Relaxed point defects in MoW3Te8As8 (R3m)

Each is one defect in a periodic cell, named by the atoms that it adds and removes. Nearby atoms may have rearranged, and its site needn't be the most stable one. Unless it was free, the lattice is the bulk crystal's, which may come from another functional.

One interstitial Mo atom (As24Mo4Te24W9, charge -1, atomic moments summing to 0.9 μB), relaxed in r2SCAN+rVV10:
61
Lattice="-10.6756 -6.1636 0 -10.6756 6.1636 0 -3.5585 -2.0545 -11.6522" pbc="T T T"
Te -14.266 -4.136 -10.006
Te -10.619 2.017 -9.99
Te -12.5 -7.134 -9.904
Te -7.102 -4.012 -9.918
Te -19.599 -1.052 -9.913
Te -15.979 -1.042 -9.881
Te -12.387 -0.958 -9.913
Te -8.972 -1.028 -9.925
Te -5.24 -1.027 -9.933
Te -17.785 -4.184 -9.556
Te -10.737 -4.08 -9.569
Te -14.146 2.084 -9.548
As -15.986 -5.175 -6.568
As -12.503 -5.167 -6.564
As -21.369 -2.073 -6.573
As -14.24 -2.07 -6.556
As -7.127 -2.073 -6.565
As -17.798 -2.022 -6.551
As -8.946 0.983 -6.581
As -10.691 -2.033 -6.538
As -3.566 -2.034 -6.533
As -19.541 0.992 -6.548
As -16.062 0.987 -6.536
As -12.429 0.99 -6.532
As -10.693 -6.169 -5.211
As -16.034 -3.114 -5.201
As -12.461 -3.117 -5.187
As -8.914 -3.103 -5.192
As -14.248 -0.008 -5.182
As -7.133 0 -5.215
As -8.9 3.045 -5.221
As -16.02 3.057 -5.186
As -12.468 3.059 -5.179
As -17.813 -0.023 -5.085
As -10.673 -0.017 -5.098
As -3.572 -0.006 -5.107
Te -14.229 -2.137 -2.111
Te -7.184 -2.024 -2.101
Te -10.591 4.136 -2.116
Te -8.948 -5.074 -1.782
Te -3.547 -1.961 -1.773
Te -16.037 1.009 -1.774
Te -12.428 1.013 -1.808
Te -5.419 1.032 -1.758
Te -8.828 1.099 -1.768
Te -12.354 -5.132 -1.746
Te -17.733 -2.099 -1.696
Te -10.709 -2.087 -1.673
W -15.678 -3.051 -0.007
W -12.788 -3.043 -0.009
W -8.645 -2.968 -0.009
W -5.743 -2.808 -0.015
Mo -14.203 -0.461 -0.014
Mo -7.178 -0.255 -0.012
W -17.878 0.06 -0.02
W -10.609 0.102 -0.018
W -3.557 0.118 -0.019
Mo -14.215 2.082 -0.012
W -9.135 3.23 -0.012
W -11.994 3.317 -0.007
Mo -10.576 5.875 -0.012

One interstitial Mo atom (As24Mo4Te24W9, charge -5, atomic moments summing to 0.7 μB), loosely relaxed in r2SCAN+rVV10:
61
Lattice="-10.6756 -6.1636 0 -10.6756 6.1636 0 -3.5585 -2.0545 -11.6522" pbc="T T T"
Te -10.762 -4.207 -9.986
Te -17.855 -4.122 -10.021
Te -19.693 -1.057 -9.998
Te -12.491 -1.077 -10.032
Te -5.383 -1.068 -10.003
Te -14.292 2.032 -9.993
Te -17.715 2.094 -9.982
Te -10.661 2.05 -9.953
Te -14.222 -4.095 -9.946
Te -23.113 -1.019 -9.619
Te -16.028 -1.048 -9.627
Te -8.918 -1.034 -9.629
Mo -21.267 0.033 -7.693
As -19.213 1.216 -6.987
As -21.148 -2.363 -6.889
As -12.61 -4.846 -6.834
As -3.533 -2.036 -6.637
As -17.719 -2.067 -6.462
As -10.649 -1.985 -6.486
As -7.088 -2.006 -6.478
As -15.957 1.036 -6.467
As -16.066 -5.101 -6.443
As -14.169 -1.987 -6.393
As -12.447 0.957 -6.442
As -8.819 1.084 -6.389
As -11.034 -6.313 -5.331
As -3.407 0.025 -5.283
As -12.321 3.23 -5.314
As -8.876 -3.184 -5.247
As -17.853 0.062 -5.226
As -15.954 -3.068 -5.063
As -12.348 -3.083 -5.079
As -5.268 -3.034 -5.134
As -10.627 0.033 -5.071
As -8.86 3.185 -5.062
As -14.24 0.036 -5.008
As -7.101 -0.023 -5.019
Te -19.638 0.987 -2.121
Te -12.493 1.008 -2.1
Te -5.373 0.997 -2.098
Te -17.763 -2.048 -1.833
Te -10.654 -2.035 -1.831
Te -14.179 4.135 -1.805
Te -12.487 -5.198 -1.737
Te -14.302 -2.054 -1.727
Te -7.187 -2.081 -1.738
Te -16.065 0.978 -1.732
Te -8.924 0.965 -1.721
Te -10.75 4.114 -1.749
W -9.024 -3.405 -0.068
W -12.4 -3.062 -0.06
W -18.137 0.047 -0.068
W -10.987 0.061 -0.052
W -3.864 0.093 -0.052
W -12.514 2.766 -0.053
W -5.436 2.779 -0.053
W -8.865 3.129 -0.067
W -5.288 -3.049 -0.049
Mo -21.104 0.128 -0.026
Mo -6.847 0.108 -0.031
Mo -13.993 0.161 -0.031

One interstitial As atom (As25Mo3Te24W9, charge +1), relaxed in r2SCAN+rVV10:
61
Lattice="-10.6756 -6.1636 0 -10.6756 6.1636 0 -3.5585 -2.0545 -11.6522" pbc="T T T"
Te -12.463 -7.165 -9.923
Te -14.247 -4.135 -9.923
Te -7.107 -3.978 -9.926
Te -19.672 -1.087 -9.898
Te -15.899 -1.083 -9.902
Te -12.433 -1.001 -9.924
Te -8.92 -1.033 -9.906
Te -5.298 -1.032 -9.91
Te -10.655 2.029 -9.928
Te -17.786 -4.237 -9.8
Te -10.768 -4.048 -9.788
Te -14.133 2.11 -9.784
As -16.001 -5.147 -6.557
As -12.474 -5.148 -6.566
As -21.363 -2.062 -6.574
As -7.113 -2.061 -6.563
As -17.795 -2.043 -6.575
As -14.237 -2.049 -6.564
As -10.68 -2.037 -6.556
As -19.562 1.02 -6.581
As -16.02 1.024 -6.55
As -8.916 1.019 -6.566
As -3.561 -2.047 -6.524
As -12.452 1.022 -6.527
As -16.024 -3.083 -5.199
As -12.457 -3.092 -5.197
As -8.903 -3.094 -5.202
As -21.351 -0.002 -5.211
As -17.803 -0.005 -5.176
As -14.246 -0.007 -5.17
As -10.673 -0.003 -5.15
As -7.126 0.002 -5.199
As -16.023 3.072 -5.169
As -12.45 3.082 -5.163
As -8.898 3.08 -5.207
As -3.56 0.004 -5.148
Te -14.231 -2.182 -1.952
Te -7.212 -1.996 -1.963
Te -10.576 4.166 -1.973
Te -12.415 -5.139 -1.855
Te -16.111 0.967 -1.859
Te -12.345 0.968 -1.861
Te -5.367 1.023 -1.856
Te -8.906 -5.109 -1.838
Te -17.771 -2.083 -1.83
Te -10.688 -2.085 -1.835
Te -3.551 -1.926 -1.842
Te -8.871 1.053 -1.84
W -15.957 -3.117 -0.051
W -12.504 -3.109 -0.052
W -8.868 -3.035 -0.05
W -5.627 -2.922 -0.054
W -17.844 -0.026 -0.054
W -10.613 -0.031 -0.057
Mo -7.132 -0.042 -0.052
W -3.554 0.1 -0.058
As -14.23 2.047 -0.053
W -8.927 3.127 -0.053
Mo -10.649 6.116 -0.053
Mo -14.226 -0.333 -0.049
W -12.155 3.242 -0.049

One interstitial As atom (As25Mo3Te24W9, charge +3), relaxed in r2SCAN+rVV10:
61
Lattice="-10.6756 -6.1636 0 -10.6756 6.1636 0 -3.5585 -2.0545 -11.6522" pbc="T T T"
W -12.457 -5.114 -11.643
W -8.881 -5.127 -11.637
W -21.334 -2.063 -11.646
Mo -3.581 -2.068 -11.647
W -7.113 -2.032 -11.648
W -15.993 1.023 -11.648
Te -12.456 -7.19 -9.867
Te -17.76 -4.102 -9.857
Te -14.224 -4.095 -9.854
Te -10.67 -4.066 -9.876
Te -7.099 -4.096 -9.862
Te -19.537 -1.041 -9.875
Te -15.981 -1.038 -9.86
Te -12.436 -0.998 -9.858
Te -8.889 -0.989 -9.859
Te -5.327 -1.018 -9.858
Te -14.225 2.063 -9.856
Te -10.661 2.059 -9.858
As -7.155 -1.954 -6.826
As -15.944 0.935 -6.82
As -19.693 0.95 -6.805
As -14.122 4.17 -6.569
As -16.003 -5.16 -6.511
As -12.482 -5.128 -6.507
As -17.818 -2.208 -6.513
As -21.357 -2.085 -6.507
As -14.264 -2.084 -6.502
As -10.821 -2.005 -6.519
As -12.468 1.042 -6.504
As -8.941 1.01 -6.506
As -16.08 3.038 -5.55
As -8.867 -3.131 -5.504
As -17.817 0.045 -5.492
As -7.136 -0.076 -5.196
As -21.326 0.012 -5.19
As -14.306 0.017 -5.187
As -16.027 -3.123 -5.109
As -12.502 -3.099 -5.095
As -10.712 -0.002 -5.105
As -3.563 -0.02 -5.111
As -8.933 3.041 -5.098
As -12.47 3.084 -5.107
As -7.1 -4.091 -3.729
Te -12.448 -5.132 -1.795
Te -14.196 -2.052 -1.798
Te -17.772 -2.045 -1.801
Te -10.657 -2.039 -1.8
Te -3.539 -2.04 -1.779
Te -15.986 1.033 -1.755
Te -12.411 1.038 -1.797
Te -8.878 1.062 -1.798
Te -5.307 1.065 -1.8
Te -10.672 4.116 -1.797
Te -8.876 -5.121 -1.746
Te -7.099 -2.026 -1.75
W -15.987 -3.053 -0.006
W -12.429 -3.082 -0.006
Mo -14.176 -0.01 -0.004
W -10.641 0.009 -0.005
Mo -7.095 0.064 -0.004
W -8.889 3.108 -0.008

One interstitial As atom (As25Mo3Te24W9, charge -1), loosely relaxed in r2SCAN+rVV10:
61
Lattice="-10.6756 -6.1636 0 -10.6756 6.1636 0 -3.5585 -2.0545 -11.6522" pbc="T T T"
W -15.884 -5.209 -11.612
W -12.434 -4.984 -11.603
W -21.209 -2.114 -11.603
W -14.357 -2.125 -11.628
Mo -10.535 -2.121 -11.606
Mo -17.779 -1.899 -11.608
W -9.021 0.956 -11.629
W -12.453 1.173 -11.61
Mo -3.679 -2.123 -11.548
W -7.117 -1.852 -11.454
W -19.713 0.943 -11.462
W -15.839 0.926 -11.453
Te -17.801 -4.111 -9.963
Te -12.461 -1.035 -9.961
Te -12.416 -7.169 -9.926
Te -14.222 -4.099 -9.786
Te -10.661 2.058 -9.786
Te -10.708 -4.066 -9.719
Te -7.103 -4.101 -9.744
Te -19.55 -1.08 -9.717
Te -15.993 -1.107 -9.716
Te -8.953 -0.97 -9.717
Te -5.297 -0.964 -9.693
Te -14.159 2.058 -9.693
As -12.379 -5.058 -6.763
As -16.141 -5.013 -6.763
As -3.558 -2.052 -6.846
As -21.248 -2.028 -6.76
As -7.247 -2.001 -6.772
As -16.031 0.885 -6.754
As -12.423 0.854 -6.76
As -8.891 -5.134 -6.594
As -17.798 -2.069 -6.504
As -14.238 -2.075 -6.519
As -10.694 -2.05 -6.514
As -8.917 1.041 -6.533
As -5.407 -3.118 -5.532
As -3.592 0.073 -5.516
As -12.41 3.015 -5.516
As -10.726 -6.192 -5.307
As -14.231 0.048 -5.264
As -7.075 -0.024 -5.283
As -12.462 -3.153 -5.187
As -16.02 -3.132 -5.167
As -8.854 -3.084 -5.229
As -17.778 0.037 -5.217
As -10.717 0.019 -5.177
As -8.963 3.104 -5.185
Te -14.218 4.114 -3.392
Te -10.66 -2.063 -1.813
Te -7.031 -2.072 -1.758
Te -17.794 -2.035 -1.813
Te -5.27 0.98 -1.773
Te -15.985 1.109 -1.761
Te -12.461 1.11 -1.775
Te -12.49 -5.192 -1.739
Te -10.74 4.106 -1.737
Te -8.897 -5.137 -1.613
Te -14.222 -2.045 -1.648
Te -8.881 1.034 -1.648
As -3.534 -2.041 -0.94

One interstitial As atom (As25Mo3Te24W9, charge -3), loosely relaxed in r2SCAN+rVV10:
61
Lattice="-10.6756 -6.1636 0 -10.6756 6.1636 0 -3.5585 -2.0545 -11.6522" pbc="T T T"
Te -12.258 -7.068 -10.359
Te -17.732 -4.103 -10.037
Te -10.571 -4.077 -9.953
Te -6.978 -4.027 -9.976
Te -19.502 -0.954 -9.954
Te -12.416 -0.978 -10.039
Te -15.95 -0.952 -9.887
Te -8.805 -1.014 -9.873
Te -5.237 -0.982 -9.942
Te -14.143 2.131 -9.934
Te -14.194 -4.042 -9.78
Te -10.596 2.058 -9.794
As -2.453 -1.394 -7.973
As -12.618 -5.319 -6.675
As -21.576 -2.114 -6.653
As -17.93 -2.135 -6.569
As -10.811 -2.149 -6.553
As -19.638 0.976 -6.579
As -14.284 -2.07 -6.528
As -8.948 0.998 -6.529
As -16.075 -5.243 -6.445
As -7.136 -2.131 -6.356
As -12.567 1.013 -6.433
As -16.092 1.066 -6.36
As -14.422 3.985 -5.898
As -10.78 -6.224 -5.267
As -9.049 -3.169 -5.164
As -16.113 -3.092 -5.211
As -17.926 -0.11 -5.171
As -10.724 -0.099 -5.197
As -12.572 -3.005 -5.06
As -14.318 -0.096 -5.058
As -7.247 -0.014 -5.062
As -8.905 2.964 -5.08
As -3.582 0.139 -4.954
As -12.34 2.974 -4.941
As -5.642 -3.251 -4.737
Te -17.702 -2.092 -2.01
Te -10.661 -1.96 -2.022
Te -12.374 -5.053 -1.903
Te -7.018 -1.99 -1.864
Te -3.421 -1.972 -1.852
Te -15.913 1.081 -1.863
Te -12.398 1.069 -1.887
Te -5.278 1.054 -1.901
Te -10.564 4.148 -1.906
Te -8.736 -5.036 -1.777
Te -14.191 -2.045 -1.726
Te -8.865 1.061 -1.725
Mo -10.686 -6.168 -0.134
W -12.224 -3.044 -0.071
W -8.966 -2.72 -0.113
W -17.534 -0.23 -0.116
W -10.76 -0.081 -0.054
Mo -6.942 0.013 -0.056
Mo -14.147 0.138 -0.054
W -3.492 0.112 -0.092
W -5.442 3.026 -0.053
W -12.318 3.107 -0.091
W -15.868 3.164 -0.089
W -8.759 3.272 -0.07

One interstitial As atom (As25Mo3Te24W9, charge +2, atomic moments summing to 0.7 μB), relaxed in r2SCAN+rVV10:
61
Lattice="-10.6756 -6.1636 0 -10.6756 6.1636 0 -3.5585 -2.0545 -11.6522" pbc="T T T"
W -15.964 -5.164 -11.65
W -12.427 -5.141 -11.646
W -21.284 -2.087 -11.629
Mo -17.695 -2.096 -11.603
W -7.091 -2.054 -11.649
W -19.527 0.988 -11.619
W -15.965 0.998 -11.642
Te -14.195 -4.12 -9.853
Te -10.645 -4.095 -9.877
Te -23.104 -1.052 -9.871
Te -12.418 -1.017 -9.88
Te -8.872 -1.019 -9.863
Te -5.299 -1.048 -9.859
Te -17.749 2.047 -9.86
Te -14.195 2.048 -9.862
Te -10.641 2.029 -9.855
Te -17.738 -4.149 -9.836
Te -19.505 -1.071 -9.833
Te -15.938 -1.051 -9.837
As -9.07 -5.137 -6.821
As -7.22 -1.925 -6.846
As -15.967 0.973 -6.835
As -10.898 -1.937 -6.688
As -16.042 -5.109 -6.484
As -12.516 -5.108 -6.512
As -17.858 -2.165 -6.467
As -21.389 -2.057 -6.483
As -14.313 -2.064 -6.49
As -3.496 -1.949 -6.543
As -12.507 1.096 -6.513
As -8.962 1.062 -6.515
As -5.472 -3.091 -5.563
As -8.977 -3.04 -5.503
As -17.865 0.121 -5.518
As -10.673 -6.106 -5.195
As -12.484 -3.043 -5.153
As -7.181 -0.058 -5.204
As -10.751 -0.002 -5.172
As -14.338 0.053 -5.195
As -16.063 -3.081 -5.063
As -3.598 0.029 -5.089
As -12.516 3.121 -5.092
As -8.974 3.065 -5.062
As -17.734 2.048 -3.76
Te -12.428 -5.151 -1.797
Te -17.742 -2.058 -1.797
Te -14.175 -2.067 -1.779
Te -10.635 -2.069 -1.798
Te -7.057 -2.072 -1.751
Te -12.403 1.01 -1.787
Te -8.862 1.032 -1.8
Te -5.289 1.038 -1.801
Te -14.198 4.088 -1.766
Te -10.654 4.094 -1.801
Te -19.503 1.008 -1.742
Te -15.907 0.975 -1.721
W -15.969 -3.084 -0.002
W -10.628 -0.017 -0.005
Mo -7.072 0.029 -0.012
W -8.866 3.09 -0.017
Mo -10.671 6.131 -0.004

One interstitial Te atom (As24Mo3Te25W9, charge +2), relaxed in r2SCAN+rVV10:
61
Lattice="-10.6756 -6.1636 0 -10.6756 6.1636 0 -3.5585 -2.0545 -11.6522" pbc="T T T"
W -15.919 -5.15 -11.59
W -19.48 -5.106 -11.596
W -12.384 -5.127 -11.586
W -21.231 -2.071 -11.554
W -14.131 -2.06 -11.62
Mo -10.602 -1.969 -11.601
W -7.05 -2.037 -11.597
W -15.918 1.017 -11.581
W -12.388 1.061 -11.629
Mo -14.186 4.09 -11.595
Mo -17.609 -2.12 -11.489
W -19.466 1.01 -11.516
Te -14.151 -4.101 -9.806
Te -10.616 -4.056 -9.824
Te -23.064 -1.032 -9.812
Te -15.857 -1.039 -9.781
Te -12.395 -0.977 -9.838
Te -8.838 -0.988 -9.825
Te -5.259 -1.035 -9.807
Te -10.609 2.047 -9.803
Te -17.693 2.079 -9.788
Te -14.15 2.066 -9.805
Te -17.69 -4.163 -9.748
Te -19.449 -1.072 -9.748
As -9.177 -5.154 -6.999
As -7.336 -1.895 -7
As -16.022 0.911 -7.034
As -11.033 -1.938 -6.812
As -17.919 -2.255 -6.677
As -3.493 -1.937 -6.573
As -9.064 1 -6.551
As -16.087 -5.175 -6.496
As -12.626 -5.124 -6.512
As -21.476 -2.091 -6.532
As -14.377 -2.084 -6.519
As -12.572 1.075 -6.513
As -5.537 -3.104 -5.845
As -17.954 0.046 -5.754
As -9.118 -3.041 -5.699
As -10.706 -6.11 -5.296
As -7.266 -0.114 -5.261
As -14.474 0.059 -5.269
As -16.17 -3.101 -5.161
As -12.537 -3.042 -5.189
As -10.833 -0.071 -5.197
As -9.002 3.055 -5.182
As -3.669 -0.011 -5.055
As -12.57 3.093 -5.089
Te -17.61 2.045 -3.852
Te -10.583 -2.07 -1.753
Te -8.819 1.063 -1.77
Te -10.619 4.115 -1.757
Te -12.38 -5.137 -1.745
Te -17.691 -2.023 -1.746
Te -14.12 -2.048 -1.72
Te -19.457 1.013 -1.668
Te -12.365 1.018 -1.722
Te -5.248 1.069 -1.746
Te -14.163 4.095 -1.7
Te -6.984 -2.019 -1.635
Te -15.773 0.966 -1.564

One interstitial Te atom (As24Mo3Te25W9, charge -2), relaxed in r2SCAN+rVV10:
61
Lattice="-10.6756 -6.1636 0 -10.6756 6.1636 0 -3.5585 -2.0545 -11.6522" pbc="T T T"
Te -12.402 -7.156 -10.018
Te -17.778 -4.119 -9.968
Te -14.229 -4.103 -9.982
Te -7.1 -4.097 -9.996
Te -12.459 -1.004 -9.968
Te -5.348 -0.99 -9.987
Te -14.21 2.026 -9.999
Te -10.673 2.062 -9.979
Te -10.689 -4.103 -9.946
Te -19.577 -1.038 -9.946
Te -15.999 -1.024 -9.938
Te -8.889 -1.011 -9.936
Te -14.162 4.099 -7.354
As -17.786 -2.088 -6.784
As -10.714 -2.048 -6.782
As -19.588 1.013 -6.714
As -14.244 -2.037 -6.625
As -8.899 1.014 -6.64
As -15.911 -5.19 -6.531
As -12.59 -5.184 -6.542
As -21.457 -2.153 -6.533
As -7.022 -2.146 -6.522
As -16.039 1.171 -6.518
As -12.443 1.153 -6.509
As -8.998 -3.093 -5.359
As -17.84 -0.08 -5.353
As -10.687 -6.171 -5.308
As -16.071 -3.052 -5.3
As -12.422 -3.031 -5.308
As -10.666 -0.076 -5.292
As -14.25 0.015 -5.252
As -7.121 -0.013 -5.266
As -8.821 3.077 -5.314
As -14.256 -5.569 -4.789
As -5.906 -3.402 -4.751
As -11.913 2.755 -4.762
As -14.241 4.099 -4.837
Te -12.43 -5.128 -1.908
Te -8.878 -5.122 -1.911
Te -17.772 -2.052 -1.919
Te -14.237 -2.044 -1.902
Te -10.668 -2.035 -1.916
Te -7.112 -2.016 -1.892
Te -15.982 1.019 -1.893
Te -12.462 1.002 -1.9
Te -8.89 1.023 -1.904
Te -5.363 1.04 -1.896
Te -10.657 4.131 -1.905
Te -3.564 -2.051 -1.776
Mo -10.668 -6.152 -0.098
W -16.011 -3.087 -0.104
W -12.449 -3.069 -0.132
W -5.382 -3.104 -0.083
W -8.882 -3.048 -0.131
W -17.761 -0.002 -0.131
Mo -14.224 0.004 -0.078
W -10.682 0.014 -0.106
Mo -7.111 0.012 -0.076
W -3.57 0.071 -0.109
W -12.408 3.037 -0.114
W -8.877 3.082 -0.135

One interstitial Te atom (As24Mo3Te25W9, charge -4), relaxed in r2SCAN+rVV10:
61
Lattice="-10.6756 -6.1636 0 -10.6756 6.1636 0 -3.5585 -2.0545 -11.6522" pbc="T T T"
Mo -14.102 -8.129 -11.642
W -12.57 -5.237 -11.647
Mo -17.667 -2.042 -11.616
W -21.523 -1.861 -11.629
W -19.508 1.036 -11.617
W -16.017 0.973 -11.645
Te -10.728 -4.075 -9.973
Te -10.596 2.086 -9.956
Te -17.778 -4.149 -9.894
Te -7.082 -4.079 -9.854
Te -19.568 -1.049 -9.881
Te -12.427 -1.025 -9.88
Te -5.359 -1.025 -9.933
Te -14.196 2.093 -9.929
Te -14.251 -4.086 -9.85
Te -15.951 -1.018 -9.81
Te -12.493 -7.135 -9.69
Te -8.906 -1.066 -9.71
As -17.807 -0.015 -6.995
As -9.431 -4.841 -6.858
As -15.501 1.315 -6.906
As -17.808 -2.66 -6.805
As -16 -5.168 -6.352
As -12.535 -5.129 -6.357
As -21.364 -2.08 -6.402
As -14.272 -2.075 -6.367
As -7.128 -2.106 -6.422
As -3.556 -2.012 -6.373
As -12.394 1.006 -6.372
As -8.939 0.98 -6.376
As -10.716 -2.04 -6.346
As -10.611 -6.127 -5.134
As -8.911 -3.226 -5.116
As -16.15 -3.04 -5.068
As -14.363 0.075 -5.135
As -16.016 2.913 -5.131
As -8.835 3.109 -5.086
As -12.495 -3.096 -4.975
As -7.146 -0.057 -5.046
As -12.479 3.064 -5.015
As -10.676 -0.005 -4.93
As -3.574 -0.015 -4.927
Te -17.751 -0.008 -4.435
Te -5.331 1 -1.959
Te -8.947 -5.084 -1.9
Te -14.234 -2.033 -1.791
Te -10.671 -2.032 -1.818
Te -12.43 1.034 -1.823
Te -8.872 1.038 -1.794
Te -14.221 4.109 -1.776
Te -10.66 4.143 -1.764
Te -12.464 -5.148 -1.731
Te -7.127 -2.067 -1.722
Te -15.981 1.022 -1.681
Te -17.703 -2.021 -1.64
W -12.44 -3.02 -0.026
W -10.688 0.01 -0.01
W -3.718 0.027 -0.008
Mo -7.009 0.115 -0.027
W -5.209 2.857 -0.003
W -8.887 3.061 -0.005

One interstitial Te atom (As24Mo3Te25W9, charge -1, atomic moments summing to 0.5 μB), relaxed in r2SCAN+rVV10:
61
Lattice="-10.6756 -6.1636 0 -10.6756 6.1636 0 -3.5585 -2.0545 -11.6522" pbc="T T T"
Te -12.396 -7.153 -10.031
Te -17.778 -4.117 -9.966
Te -14.228 -4.103 -9.974
Te -7.101 -4.096 -9.999
Te -12.457 -1.006 -9.966
Te -5.356 -0.988 -9.999
Te -14.213 2.019 -10.01
Te -10.673 2.062 -9.972
Te -10.687 -4.102 -9.948
Te -19.574 -1.038 -9.948
Te -16.001 -1.023 -9.939
Te -8.888 -1.013 -9.938
Te -14.146 4.111 -7.415
As -17.799 -2.081 -6.766
As -10.708 -2.059 -6.765
As -19.601 1.005 -6.714
As -8.887 1.004 -6.653
As -14.248 -2.022 -6.646
As -15.917 -5.198 -6.513
As -12.589 -5.212 -6.529
As -21.481 -2.135 -6.526
As -7.015 -2.118 -6.526
As -12.452 1.145 -6.502
As -16.015 1.165 -6.528
As -10.676 -6.165 -5.273
As -8.984 -3.105 -5.344
As -16.061 -3.033 -5.295
As -12.444 -3.029 -5.3
As -17.843 -0.066 -5.343
As -10.647 -0.079 -5.29
As -8.837 3.063 -5.301
As -14.25 0.006 -5.23
As -7.13 -0.006 -5.235
As -14.246 4.094 -4.92
As -14.25 -5.642 -4.768
As -5.837 -3.364 -4.769
As -11.982 2.798 -4.756
Te -12.43 -5.123 -1.904
Te -8.873 -5.12 -1.906
Te -17.771 -2.055 -1.922
Te -14.239 -2.046 -1.897
Te -10.669 -2.033 -1.919
Te -7.113 -2.016 -1.891
Te -15.98 1.015 -1.892
Te -12.461 0.995 -1.899
Te -8.892 1.022 -1.9
Te -5.369 1.044 -1.895
Te -10.654 4.128 -1.901
Te -3.567 -2.051 -1.789
Mo -10.668 -6.153 -0.103
W -16.014 -3.085 -0.099
W -12.446 -3.061 -0.131
W -5.379 -3.104 -0.085
W -8.886 -3.041 -0.132
W -17.755 -0.008 -0.132
Mo -14.223 0.004 -0.079
W -10.682 0.009 -0.101
Mo -7.111 0.011 -0.078
W -3.575 0.065 -0.116
W -12.415 3.036 -0.121
W -8.871 3.08 -0.134

W in place of one As atom (As23Mo3Te24W10, charge +1), loosely relaxed in r2SCAN+rVV10:
60
Lattice="-10.6756 -6.1636 0 -10.6756 6.1636 0 -3.5585 -2.0545 -11.6522" pbc="T T T"
W -21.336 -2.127 -11.572
Mo -17.764 -2.084 -11.625
W -14.242 -2.053 -11.596
Mo -10.692 -2.083 -11.627
W -7.125 -2.128 -11.565
W -19.558 1.022 -11.594
W -16.058 0.988 -11.552
W -12.42 0.998 -11.563
W -8.91 1.013 -11.614
W -16.031 -5.172 -11.539
W -12.43 -5.165 -11.538
Mo -14.24 4.1 -11.434
Te -17.831 -4.108 -9.818
Te -14.23 -4.118 -9.796
Te -10.638 -4.096 -9.81
Te -19.525 -1.055 -9.834
Te -16.021 -1.085 -9.795
Te -12.445 -1.077 -9.81
Te -8.938 -1.043 -9.838
Te -17.811 2.01 -9.757
Te -10.651 2.008 -9.77
Te -23.02 -1.066 -9.72
Te -5.452 -1.063 -9.71
Te -14.238 1.959 -9.73
W -14.235 4.098 -7.917
As -14.241 -6.186 -6.777
As -16.292 -4.891 -6.674
As -12.18 -4.902 -6.683
As -21.184 -1.964 -6.733
As -7.287 -1.991 -6.702
As -16.075 0.902 -6.681
As -12.411 0.909 -6.69
As -14.235 -2.057 -6.469
As -8.899 -5.103 -6.425
As -10.672 -1.998 -6.369
As -8.908 1.068 -6.446
As -17.789 -2.008 -6.348
As -5.099 -2.912 -6.008
As -12.687 3.264 -6.046
As -21.412 -0.055 -5.182
As -7.085 -0.05 -5.185
As -14.239 0.092 -5.244
As -12.486 -3.084 -5.058
As -8.836 -3.04 -5.069
As -17.756 0.093 -5.055
As -10.724 0.1 -5.076
As -8.988 3.129 -5.089
As -15.974 -3.081 -5.041
Te -12.443 1.029 -1.758
Te -8.908 1.022 -1.75
Te -17.803 -2.082 -1.748
Te -14.209 -2.097 -1.742
Te -10.667 -2.095 -1.683
Te -7.122 -2.102 -1.743
Te -16.017 1.005 -1.732
Te -5.317 0.987 -1.744
Te -14.223 4.075 -1.749
Te -12.429 -5.187 -1.647
Te -19.595 0.982 -1.642
Te -10.687 4.122 -1.623

W in place of one As atom (As23Mo3Te24W10, charge -1, atomic moments summing to 1.8 μB), loosely relaxed in r2SCAN+rVV10:
60
Lattice="-10.6756 -6.1636 0 -10.6756 6.1636 0 -3.5585 -2.0545 -11.6522" pbc="T T T"
Mo -14.246 -8.184 -11.605
W -15.997 -5.171 -11.607
W -12.452 -5.149 -11.626
W -14.242 -2.06 -11.62
Mo -10.662 -2.056 -11.611
W -21.353 -2.025 -11.62
Mo -17.788 -2.048 -11.646
W -7.107 -2.031 -11.634
W -19.585 1.002 -11.616
W -12.459 1.031 -11.649
Te -17.799 -4.105 -9.863
Te -14.23 2.048 -9.857
Te -17.772 2.056 -9.871
Te -10.67 2.052 -9.869
Te -14.213 -4.13 -9.784
Te -10.689 -4.127 -9.79
Te -19.564 -1.037 -9.828
Te -16.019 -1.019 -9.849
Te -12.454 -1.018 -9.85
Te -8.878 -1.008 -9.843
Te -5.341 -1.033 -9.804
Te -12.459 -7.151 -9.748
W -12.453 -5.138 -7.645
As -16.134 -5.114 -6.669
As -14.326 -1.966 -6.658
As -10.615 -1.976 -6.678
As -19.478 1.051 -6.694
As -21.324 -2.195 -6.648
As -14.279 3.983 -6.642
As -17.824 -2.055 -6.476
As -7.117 -2.059 -6.478
As -12.468 0.995 -6.468
As -16.019 1.023 -6.419
As -8.907 1.029 -6.42
As -10.894 -6.061 -5.81
As -14.034 -6.049 -5.784
As -12.47 -3.338 -5.815
As -15.982 -3.112 -5.221
As -8.969 -3.126 -5.235
As -12.466 3.108 -5.202
As -5.335 -3.058 -5.094
As -10.702 -0.06 -5.11
As -17.865 0.008 -5.124
As -14.238 -0.05 -5.094
As -7.08 -0.005 -5.114
As -8.931 3.097 -5.09
Te -12.445 -5.134 -1.786
Te -8.908 -5.133 -1.757
Te -14.208 -2.071 -1.774
Te -17.786 -2.036 -1.772
Te -3.565 -2.048 -1.765
Te -16.018 1.03 -1.777
Te -12.438 1.022 -1.789
Te -8.89 1.016 -1.76
Te -5.332 1.018 -1.789
Te -10.674 4.137 -1.781
Te -10.678 -2.067 -1.748
Te -7.112 -2.055 -1.747
W -12.441 3.071 -0.002
W -5.33 3.07 -0.001
